Relaxed point defects in Co3N (P6322)

Each is one defect in a periodic cell, named by the atoms that it adds and removes. Nearby atoms may have rearranged, and its site needn't be the most stable one. Unless it was free, the lattice is the bulk crystal's, which may come from another functional.

O in place of one N atom (Co48N15O), relaxed in r2SCAN:
64
Lattice="4.5381 -7.8602 0 4.5381 7.8602 0 2.269 -3.9301 8.6781" pbc="T T T"
Co 3.746 -3.906 0.017
Co 6.053 -2.659 0.025
Co 3.81 -1.289 0.003
Co 1.492 0.029 0.039
Co 6.01 0.017 0.023
Co 3.767 1.28 0.037
Co 8.324 1.273 0.006
Co 1.546 2.628 0.034
Co 6.087 2.637 0.02
Co 3.75 3.944 0.005
Co 6.051 5.196 0.017
Co 3.818 6.575 0.027
N 4.531 -5.232 1.073
N 2.266 -1.321 1.075
N 6.808 -1.308 1.078
N 4.546 2.622 1.077
Co 5.203 -6.632 2.127
Co 5.299 -3.908 2.135
Co 3.021 -2.667 2.142
Co 7.569 -2.651 2.14
Co 5.264 -1.298 2.141
Co 3.141 -0.039 2.127
Co 7.591 0.02 2.142
Co 5.309 1.294 2.137
Co 7.526 2.648 2.141
Co 2.999 2.743 2.129
Co 5.339 3.949 2.143
Co 5.273 6.545 2.137
O 6.806 -6.551 3.254
N 4.534 -2.623 3.254
N 9.081 -2.623 3.255
N 6.807 1.316 3.254
Co 5.934 -7.898 4.382
Co 6.075 -5.12 4.382
Co 3.739 -3.911 4.367
Co 8.314 -3.909 4.371
Co 6.046 -2.652 4.367
Co 3.803 -1.318 4.373
Co 8.351 -1.296 4.366
Co 6.027 0.02 4.369
Co 3.875 1.225 4.379
Co 8.304 1.294 4.372
Co 6.089 2.649 4.366
Co 6.056 5.194 4.368
N 4.527 -5.238 5.434
N 2.272 -1.32 5.436
N 6.809 -1.311 5.431
N 4.544 2.626 5.432
Co 7.587 -7.835 6.475
Co 5.309 -6.582 6.469
Co 7.53 -5.238 6.471
Co 5.326 -3.916 6.506
Co 9.865 -3.908 6.489
Co 3.028 -2.663 6.492
Co 7.558 -2.663 6.486
Co 5.262 -1.289 6.484
Co 9.802 -1.287 6.503
Co 7.603 0.019 6.481
Co 5.29 1.276 6.504
Co 7.526 2.642 6.492
N 6.812 -6.553 7.596
N 4.538 -2.614 7.59
N 9.068 -2.625 7.593
N 6.811 1.312 7.593

One N vacancy (Co48N15, net moment 3.6 μB), relaxed in r2SCAN:
63
Lattice="4.5381 -7.8602 0 4.5381 7.8602 0 2.269 -3.9301 8.6781" pbc="T T T"
Co 6.037 -2.692 0.044
Co 3.809 -1.301 0.034
Co 1.456 0.046 0.044
Co 6.026 0.017 0.034
Co 3.778 1.279 0.035
Co 6.119 2.647 0.046
Co 3.739 3.948 0.023
Co 6.058 5.196 0.022
Co 3.817 6.58 0.023
Co 3.804 -6.513 0.102
Co 6.007 -5.241 0.1
Co 3.806 -3.969 0.102
N 2.262 -1.314 1.085
N 6.813 -1.316 1.085
N 4.536 2.628 1.085
Co 5.273 -6.51 2.068
Co 3.069 -5.24 2.068
Co 5.272 -3.968 2.069
Co 3.037 -2.692 2.126
Co 7.558 -2.666 2.147
Co 5.266 -1.297 2.135
Co 3.047 0.019 2.136
Co 7.621 0.045 2.124
Co 5.297 1.28 2.135
Co 2.956 2.645 2.125
Co 5.338 3.946 2.147
Co 5.26 6.578 2.148
N 6.8 -6.554 3.248
N 4.538 -2.619 3.249
N 6.809 1.314 3.244
N 9.08 -2.62 3.251
Co 6.074 -5.233 4.347
Co 3.767 -3.917 4.348
Co 8.316 1.288 4.349
Co 6.013 -7.844 4.365
Co 8.286 -3.908 4.365
Co 6.047 -2.655 4.361
Co 3.814 -1.289 4.361
Co 8.354 -1.292 4.367
Co 6.025 0.02 4.359
Co 3.777 1.278 4.359
Co 6.083 2.634 4.364
Co 6.054 5.195 4.37
N 4.542 -5.24 5.424
N 2.271 -1.307 5.423
N 6.803 -1.313 5.424
N 4.537 2.619 5.424
Co 7.581 -7.844 6.5
Co 5.29 -6.591 6.483
Co 7.533 -5.228 6.489
Co 5.329 -3.913 6.486
Co 9.861 -3.909 6.484
Co 7.568 -2.653 6.489
Co 3.03 -2.64 6.499
Co 5.262 -1.295 6.487
Co 9.812 -1.303 6.499
Co 7.596 0.021 6.481
Co 5.297 1.269 6.482
Co 7.527 2.646 6.478
N 6.8 -6.554 7.599
N 4.539 -2.62 7.599
N 9.08 -2.621 7.604
N 6.809 1.313 7.596
